Relaxed structures: P-4m2 AlInP2(100) [zincblende (110)] on P63/mmc WSe2(0001)

4 cells of AlInP2(100) on 10 of WSe2(0001), with [001] along [1-100]; the film is strained by +3.1% and +0.5% in the plane and −0.8% along its normal. The learned potential PET-MAD placed the film on the substrate, for up to three pairs of terminations. DFT then relaxed up to 6 Å on each side of the interface, with the rest of the substrate held and the rest of the film rigid, and the same atoms of each slab alone.

The interface (20 Al, 20 In, 40 P, 80 Se and 40 W atoms), relaxed in r2SCAN+rVV10:
200
Lattice="0 5.7146 0 -16.4966 0 0 0 0 57.6" pbc="T T F"
Se -14.841 0.946 6.626
Se -11.541 0.946 6.626
Se -8.242 0.946 6.626
Se -4.942 0.946 6.626
Se -1.643 0.946 6.626
Se -16.49 3.803 6.626
Se -13.191 3.803 6.626
Se -9.892 3.803 6.626
Se -6.592 3.803 6.626
Se -3.293 3.803 6.626
W -16.493 1.898 8.289
W -13.194 1.898 8.289
W -9.894 1.898 8.289
W -6.595 1.898 8.289
W -3.296 1.898 8.289
W -14.843 4.755 8.289
W -11.544 4.755 8.289
W -8.245 4.755 8.289
W -4.945 4.755 8.289
W -1.646 4.755 8.289
Se -14.843 0.945 9.95
Se -11.544 0.945 9.95
Se -8.245 0.945 9.95
Se -4.945 0.945 9.95
Se -1.646 0.945 9.95
Se -16.493 3.803 9.95
Se -13.193 3.803 9.95
Se -9.894 3.803 9.95
Se -6.595 3.803 9.95
Se -3.296 3.803 9.95
Se -13.197 1.905 13.266
Se -9.898 1.905 13.266
Se -6.599 1.905 13.266
Se -3.299 1.905 13.266
Se 0 1.905 13.266
Se -14.847 4.762 13.266
Se -11.548 4.762 13.266
Se -8.248 4.762 13.266
Se -4.949 4.762 13.266
Se -1.65 4.762 13.266
W -14.847 0.952 14.932
W -11.548 0.952 14.932
W -8.248 0.952 14.932
W -4.949 0.952 14.932
W -1.65 0.952 14.932
W -13.197 3.81 14.932
W -9.898 3.81 14.932
W -6.599 3.81 14.932
W -3.299 3.81 14.932
W 0 3.81 14.932
Se -13.197 1.905 16.598
Se -9.898 1.905 16.598
Se -6.599 1.905 16.598
Se -3.299 1.905 16.598
Se 0 1.905 16.598
Se -14.847 4.762 16.598
Se -11.548 4.762 16.598
Se -8.248 4.762 16.598
Se -4.949 4.762 16.598
Se -1.65 4.762 16.598
Se -14.847 0.952 19.808
Se -11.548 0.952 19.808
Se -8.248 0.952 19.808
Se -4.949 0.952 19.808
Se -1.65 0.952 19.808
Se -13.197 3.81 19.808
Se -9.898 3.81 19.808
Se -6.599 3.81 19.808
Se -3.299 3.81 19.808
Se 0 3.81 19.808
W -13.197 1.905 21.474
W -9.898 1.905 21.474
W -6.599 1.905 21.474
W -3.299 1.905 21.474
W 0 1.905 21.474
W -14.847 4.762 21.474
W -11.548 4.762 21.474
W -8.248 4.762 21.474
W -4.949 4.762 21.474
W -1.65 4.762 21.474
Se -14.847 0.952 23.14
Se -11.548 0.952 23.14
Se -8.248 0.952 23.14
Se -4.949 0.952 23.14
Se -1.65 0.952 23.14
Se -13.197 3.81 23.14
Se -9.898 3.81 23.14
Se -6.599 3.81 23.14
Se -3.299 3.81 23.14
Se 0 3.81 23.14
Se -13.209 1.927 26.413
Se -9.912 1.921 26.404
Se -6.612 1.913 26.392
Se -3.308 1.914 26.394
Se -0.008 1.923 26.407
Se -14.856 4.778 26.422
Se -11.561 4.775 26.422
Se -8.263 4.759 26.416
Se -4.96 4.751 26.413
Se -1.657 4.764 26.417
W -14.858 0.979 28.078
W -11.558 0.976 28.076
W -8.258 0.962 28.06
W -4.96 0.955 28.051
W -1.662 0.966 28.064
W -13.209 3.823 28.09
W -9.913 3.814 28.086
W -6.612 3.802 28.083
W -3.307 3.805 28.083
W -0.008 3.817 28.087
Se -9.895 1.904 29.743
Se -6.602 1.887 29.724
Se -3.321 1.891 29.727
Se -0.023 1.91 29.748
Se -14.857 4.796 29.744
Se -11.561 4.793 29.744
Se -8.264 4.778 29.744
Se -4.959 4.771 29.742
Se -1.656 4.783 29.744
Se -13.207 1.917 29.757
P -15.149 3.092 32.836
P -11.043 3.094 32.841
P -6.918 3.107 32.866
P -2.773 3.103 32.861
In -13.096 4.418 33.332
In -8.982 4.423 33.31
In -4.845 4.42 33.295
In -0.712 4.421 33.317
P -13.094 0.667 34.895
P -8.969 0.663 34.891
P -4.846 0.658 34.885
P -0.72 0.663 34.893
Al -15.158 1.934 34.889
Al -11.027 1.933 34.89
Al -6.905 1.933 34.896
Al -2.787 1.931 34.894
P -15.155 3.24 36.908
P -11.03 3.24 36.909
P -6.906 3.24 36.912
P -2.783 3.239 36.911
In -13.092 4.77 36.911
In -8.967 4.771 36.908
In -4.845 4.771 36.906
In -0.722 4.77 36.91
P -13.093 0.647 38.89
P -8.969 0.647 38.89
P -4.845 0.647 38.89
P -0.721 0.647 38.89
Al -15.155 1.919 38.89
Al -11.031 1.919 38.89
Al -6.907 1.919 38.89
Al -2.783 1.919 38.89
P -15.156 3.253 40.874
P -11.032 3.253 40.874
P -6.907 3.253 40.874
P -2.783 3.253 40.874
In -13.094 4.773 40.873
In -8.969 4.773 40.873
In -4.845 4.773 40.873
In -0.721 4.773 40.873
P -13.093 0.647 42.857
P -8.969 0.647 42.857
P -4.845 0.647 42.857
P -0.721 0.647 42.857
Al -15.155 1.919 42.857
Al -11.031 1.919 42.857
Al -6.907 1.919 42.857
Al -2.783 1.919 42.857
P -15.156 3.253 44.841
P -11.032 3.253 44.841
P -6.907 3.253 44.841
P -2.783 3.253 44.841
In -13.094 4.773 44.84
In -8.969 4.773 44.84
In -4.845 4.773 44.84
In -0.721 4.773 44.84
P -13.092 0.626 46.849
P -8.968 0.626 46.849
P -4.844 0.626 46.849
P -0.72 0.626 46.849
Al -15.154 1.905 46.797
Al -11.03 1.905 46.797
Al -6.905 1.905 46.797
Al -2.781 1.905 46.797
P -15.155 3.276 48.762
P -11.031 3.276 48.762
P -6.907 3.276 48.762
P -2.783 3.276 48.762
In -13.091 4.788 48.91
In -8.967 4.788 48.91
In -4.843 4.788 48.91
In -0.719 4.788 48.91
Al -15.158 1.554 50.356
Al -11.034 1.554 50.356
Al -6.91 1.554 50.356
Al -2.785 1.554 50.356
P -13.096 0.552 51.001
P -8.972 0.552 51.001
P -4.848 0.552 51.001
P -0.724 0.552 51.001

The strained slab of P-4m2 AlInP2(100) [zincblende (110)] alone (20 Al, 20 In and 40 P atoms), relaxed in r2SCAN+rVV10:
80
Lattice="0 5.7146 0 -16.4966 0 0 0 0 32" pbc="T T F"
P -15.158 3.075 6.904
P -11.034 3.075 6.904
P -6.91 3.075 6.904
P -2.786 3.075 6.904
In -13.096 4.37 7.455
In -8.972 4.37 7.455
In -4.848 4.37 7.455
In -0.724 4.37 7.455
P -13.094 0.643 8.992
P -8.97 0.643 8.992
P -4.845 0.643 8.992
P -0.721 0.643 8.992
Al -15.156 1.917 8.961
Al -11.032 1.917 8.961
Al -6.908 1.917 8.961
Al -2.783 1.917 8.961
P -15.155 3.226 10.992
P -11.031 3.226 10.992
P -6.907 3.226 10.992
P -2.783 3.226 10.992
In -13.093 4.759 11.013
In -8.969 4.759 11.013
In -4.845 4.759 11.013
In -0.721 4.759 11.013
P -13.094 0.646 12.983
P -8.969 0.646 12.983
P -4.845 0.646 12.983
P -0.721 0.646 12.983
Al -15.156 1.918 12.983
Al -11.031 1.918 12.983
Al -6.907 1.918 12.983
Al -2.783 1.918 12.983
P -15.156 3.252 14.967
P -11.032 3.252 14.967
P -6.908 3.252 14.967
P -2.784 3.252 14.967
In -13.094 4.772 14.966
In -8.97 4.772 14.966
In -4.846 4.772 14.966
In -0.722 4.772 14.966
P -13.094 0.646 16.95
P -8.969 0.646 16.95
P -4.845 0.646 16.95
P -0.721 0.646 16.95
Al -15.156 1.918 16.95
Al -11.031 1.918 16.95
Al -6.907 1.918 16.95
Al -2.783 1.918 16.95
P -15.156 3.252 18.934
P -11.032 3.252 18.934
P -6.908 3.252 18.934
P -2.784 3.252 18.934
In -13.094 4.772 18.933
In -8.97 4.772 18.933
In -4.846 4.772 18.933
In -0.722 4.772 18.933
P -13.092 0.625 20.942
P -8.968 0.625 20.942
P -4.844 0.625 20.942
P -0.72 0.625 20.942
Al -15.154 1.903 20.89
Al -11.03 1.903 20.89
Al -6.906 1.903 20.89
Al -2.782 1.903 20.89
P -15.155 3.275 22.855
P -11.031 3.275 22.855
P -6.907 3.275 22.855
P -2.783 3.275 22.855
In -13.092 4.787 23.003
In -8.968 4.787 23.003
In -4.844 4.787 23.003
In -0.72 4.787 23.003
Al -15.158 1.553 24.45
Al -11.034 1.553 24.45
Al -6.91 1.553 24.45
Al -2.786 1.553 24.45
P -13.097 0.551 25.094
P -8.973 0.551 25.094
P -4.848 0.551 25.094
P -0.724 0.551 25.094

The interface (20 Al, 20 In, 40 P, 80 Se and 40 W atoms), relaxed in r2SCAN+rVV10:
200
Lattice="0 5.7146 0 -16.4966 0 0 0 0 57.6" pbc="T T F"
Se -14.841 0.946 6.647
Se -11.541 0.946 6.647
Se -8.242 0.946 6.647
Se -4.942 0.946 6.647
Se -1.643 0.946 6.647
Se -16.49 3.803 6.647
Se -13.191 3.803 6.647
Se -9.892 3.803 6.647
Se -6.592 3.803 6.647
Se -3.293 3.803 6.647
W -16.493 1.898 8.311
W -13.194 1.898 8.311
W -9.894 1.898 8.311
W -6.595 1.898 8.311
W -3.296 1.898 8.311
W -14.843 4.755 8.311
W -11.544 4.755 8.311
W -8.245 4.755 8.311
W -4.945 4.755 8.311
W -1.646 4.755 8.311
Se -14.843 0.945 9.972
Se -11.544 0.945 9.972
Se -8.245 0.945 9.972
Se -4.945 0.945 9.972
Se -1.646 0.945 9.972
Se -16.493 3.803 9.972
Se -13.193 3.803 9.972
Se -9.894 3.803 9.972
Se -6.595 3.803 9.972
Se -3.296 3.803 9.972
Se -13.197 1.905 13.288
Se -9.898 1.905 13.288
Se -6.599 1.905 13.288
Se -3.299 1.905 13.288
Se 0 1.905 13.288
Se -14.847 4.762 13.288
Se -11.548 4.762 13.288
Se -8.248 4.762 13.288
Se -4.949 4.762 13.288
Se -1.65 4.762 13.288
W -14.847 0.952 14.954
W -11.548 0.952 14.954
W -8.248 0.952 14.954
W -4.949 0.952 14.954
W -1.65 0.952 14.954
W -13.197 3.81 14.954
W -9.898 3.81 14.954
W -6.599 3.81 14.954
W -3.299 3.81 14.954
W 0 3.81 14.954
Se -13.197 1.905 16.62
Se -9.898 1.905 16.62
Se -6.599 1.905 16.62
Se -3.299 1.905 16.62
Se 0 1.905 16.62
Se -14.847 4.762 16.62
Se -11.548 4.762 16.62
Se -8.248 4.762 16.62
Se -4.949 4.762 16.62
Se -1.65 4.762 16.62
Se -14.847 0.952 19.829
Se -11.548 0.952 19.829
Se -8.248 0.952 19.829
Se -4.949 0.952 19.829
Se -1.65 0.952 19.829
Se -13.197 3.81 19.829
Se -9.898 3.81 19.829
Se -6.599 3.81 19.829
Se -3.299 3.81 19.829
Se 0 3.81 19.829
W -13.197 1.905 21.495
W -9.898 1.905 21.495
W -6.599 1.905 21.495
W -3.299 1.905 21.495
W 0 1.905 21.495
W -14.847 4.762 21.495
W -11.548 4.762 21.495
W -8.248 4.762 21.495
W -4.949 4.762 21.495
W -1.65 4.762 21.495
Se -14.847 0.952 23.162
Se -11.548 0.952 23.162
Se -8.248 0.952 23.162
Se -4.949 0.952 23.162
Se -1.65 0.952 23.162
Se -13.197 3.81 23.162
Se -9.898 3.81 23.162
Se -6.599 3.81 23.162
Se -3.299 3.81 23.162
Se 0 3.81 23.162
Se -9.901 0.002 26.396
Se -6.598 0.01 26.391
Se -3.296 0.002 26.396
Se -14.847 2.858 26.39
Se -11.551 2.863 26.388
Se -8.25 2.871 26.385
Se -4.947 2.87 26.385
Se -1.646 2.863 26.388
Se -16.494 5.701 26.404
Se -13.199 5.701 26.404
W -13.197 1.901 28.046
W -9.898 1.917 28.046
W -6.599 1.925 28.046
W -3.299 1.916 28.046
W 0 1.901 28.047
W -14.847 4.75 28.074
W -11.544 4.757 28.067
W -8.246 4.768 28.056
W -4.95 4.768 28.056
W -1.653 4.757 28.067
Se -13.189 0.003 29.732
Se -9.888 0.019 29.716
Se -6.598 0.027 29.706
Se -3.309 0.018 29.716
Se -0.007 0.002 29.732
Se -14.847 2.833 29.715
Se -11.553 2.845 29.717
Se -1.644 2.845 29.717
Se -8.251 2.863 29.722
Se -4.946 2.863 29.722
P -14.834 4.302 32.833
P -10.701 4.287 32.818
P -6.586 4.279 32.808
P -2.47 4.287 32.818
Al -12.767 5.303 33.416
Al -8.644 5.295 33.435
Al -4.527 5.295 33.433
Al -0.405 5.302 33.415
In -14.834 2.806 34.903
In -10.713 2.806 34.902
In -6.585 2.806 34.903
In -2.458 2.805 34.902
P -12.772 1.293 35.027
P -8.647 1.294 35.032
P -4.524 1.293 35.032
P -0.4 1.292 35.026
P -14.834 4.359 36.96
P -10.709 4.359 36.959
P -6.586 4.36 36.959
P -2.462 4.358 36.958
Al -12.772 5.642 37.003
Al -8.648 5.642 37.006
Al -4.524 5.641 37.006
Al -0.4 5.641 37.003
P -12.772 1.271 38.968
P -8.648 1.271 38.968
P -4.524 1.271 38.968
P -0.4 1.271 38.968
In -14.834 2.791 38.968
In -10.71 2.791 38.968
In -6.586 2.791 38.968
In -2.462 2.791 38.968
P -14.834 4.379 40.952
P -10.71 4.379 40.952
P -6.585 4.379 40.952
P -2.461 4.379 40.952
Al -12.772 5.652 40.952
Al -8.648 5.652 40.952
Al -4.524 5.652 40.952
Al -0.399 5.652 40.952
P -12.772 1.271 42.935
P -8.648 1.271 42.935
P -4.524 1.271 42.935
P -0.4 1.271 42.935
In -14.834 2.791 42.935
In -10.71 2.791 42.935
In -6.586 2.791 42.935
In -2.462 2.791 42.935
P -14.834 4.379 44.919
P -10.71 4.379 44.919
P -6.585 4.379 44.919
P -2.461 4.379 44.919
Al -12.772 5.652 44.919
Al -8.648 5.652 44.919
Al -4.524 5.652 44.919
Al -0.399 5.652 44.919
P -12.771 1.236 46.913
P -8.646 1.236 46.913
P -4.522 1.236 46.913
P -0.398 1.236 46.913
In -14.831 2.775 46.872
In -10.707 2.775 46.872
In -6.583 2.775 46.872
In -2.459 2.775 46.872
P -14.834 4.362 48.906
P -10.709 4.362 48.906
P -6.585 4.362 48.906
P -2.461 4.362 48.906
Al -12.77 5.626 48.936
Al -8.646 5.626 48.936
Al -4.522 5.626 48.936
Al -0.398 5.626 48.936
In -14.84 2.37 50.433
In -10.716 2.37 50.433
In -6.592 2.37 50.433
In -2.468 2.37 50.433
P -12.777 1.082 50.994
P -8.653 1.082 50.994
P -4.529 1.082 50.994
P -0.404 1.082 50.994

The strained slab of P-4m2 AlInP2(100) [zincblende (110)] alone (20 Al, 20 In and 40 P atoms), relaxed in r2SCAN+rVV10:
80
Lattice="0 5.7146 0 -16.4966 0 0 0 0 32" pbc="T T F"
P -14.838 4.279 6.907
P -10.713 4.281 6.909
P -6.589 4.28 6.908
P -2.465 4.281 6.909
Al -12.775 5.281 7.553
Al -8.65 5.281 7.553
Al -4.526 5.281 7.552
Al -0.402 5.281 7.552
In -14.832 2.798 8.999
In -10.708 2.798 9
In -6.585 2.798 8.999
In -2.46 2.798 9
P -12.772 1.287 9.148
P -8.648 1.287 9.148
P -4.524 1.288 9.147
P -0.4 1.287 9.147
P -14.834 4.352 11.06
P -10.71 4.353 11.06
P -6.585 4.353 11.06
P -2.461 4.353 11.06
Al -12.771 5.63 11.11
Al -8.647 5.63 11.11
Al -4.523 5.63 11.11
Al -0.399 5.63 11.11
P -12.773 1.264 13.068
P -8.649 1.264 13.068
P -4.524 1.264 13.068
P -0.4 1.264 13.068
In -14.835 2.784 13.067
In -10.71 2.784 13.067
In -6.586 2.784 13.067
In -2.462 2.784 13.067
P -14.834 4.372 15.051
P -10.71 4.372 15.051
P -6.586 4.372 15.051
P -2.462 4.372 15.051
Al -12.772 5.644 15.051
Al -8.648 5.644 15.051
Al -4.524 5.644 15.051
Al -0.4 5.644 15.051
P -12.773 1.264 17.035
P -8.649 1.264 17.035
P -4.524 1.264 17.035
P -0.4 1.264 17.035
In -14.835 2.784 17.034
In -10.71 2.784 17.034
In -6.586 2.784 17.034
In -2.462 2.784 17.034
P -14.834 4.372 19.018
P -10.71 4.372 19.018
P -6.586 4.372 19.018
P -2.462 4.372 19.018
Al -12.772 5.644 19.018
Al -8.648 5.644 19.018
Al -4.524 5.644 19.018
Al -0.4 5.644 19.018
P -12.771 1.229 21.012
P -8.647 1.229 21.012
P -4.523 1.229 21.012
P -0.399 1.229 21.012
In -14.832 2.768 20.971
In -10.708 2.768 20.971
In -6.584 2.768 20.971
In -2.459 2.768 20.971
P -14.834 4.355 23.005
P -10.71 4.355 23.005
P -6.586 4.355 23.005
P -2.462 4.355 23.005
Al -12.771 5.619 23.035
Al -8.647 5.619 23.035
Al -4.522 5.619 23.035
Al -0.398 5.619 23.035
In -14.841 2.363 24.532
In -10.716 2.363 24.532
In -6.592 2.363 24.532
In -2.468 2.363 24.532
P -12.777 1.075 25.093
P -8.653 1.075 25.093
P -4.529 1.075 25.093
P -0.405 1.075 25.093
